LiPbTiH6 (P42/mmc)

LiPbTiH6 was modelled from LiSrTiH6 (F-43m; itself a randomly generated crystal) by replacing Sr by Pb, then rearranging the Li and Ti atoms into a pattern of space group P42/mmc.

Our DFT code relaxed the cell in PBE, with our DFT code's soft PAW datasets, plane waves to 420 eV, Gaussian smearing of 0.1 eV. A copy was also relaxed with the machine-learned potential PET-OMat-S.

Computing times, on virtual CPUs of a shared Intel Xeon (Granite Rapids) server
Method | k-points | One run
PBE (our DFT code) | 7×7×5 | 43 s on 1 CPU
rSCAN (VASP) | 7×7×5 | not given
PET-OMat-S | n/a | under 1 s on 1 CPU
One run is the wall time to compute the 18-atom cell from scratch, at fixed geometry with those k-points, plus any analysis of its bands, orbitals and charges, which differs between methods.

A machine-learned potential finds that this structure, once disturbed, distorts and gains at least 164 meV per atom. The density of states is a broadened average over interpolated bands, and can be 20% or more from the value at the Fermi level itself.

Formation energy (eV/atom): PBE gives 0.155, PET-OMat-S gives 0.121
Volume per atom (Å³): PBE gives 11.54, PET-OMat-S gives 11.64
Density of states within 0.4 eV of E_F (states/eV per atom): PBE gives 0.29

It has no band gap in PBE, and the states at the Fermi level are mainly Ti d.

At 0 K, PBE finds a vibration that is very soft or unstable. In PBE another ordering, of space group I-4m2, lies 33 meV/atom lower.

data_LiPbTiH6
_symmetry_space_group_name_H-M 'P42/mmc'
_symmetry_Int_Tables_number 131
_cell_length_a 5.345
_cell_length_b 5.345
_cell_length_c 7.271
_cell_angle_alpha 90
_cell_angle_beta 90
_cell_angle_gamma 90
loop_
_atom_site_label
_atom_site_fract_x
_atom_site_fract_y
_atom_site_fract_z
H1 0.2413 0.2413 0.25
H2 0.5 0.5 0
H3 0 0 0
Li1 0.5 0.5 0.25
Ti1 0 0 0.25
Pb1 0.5 0 0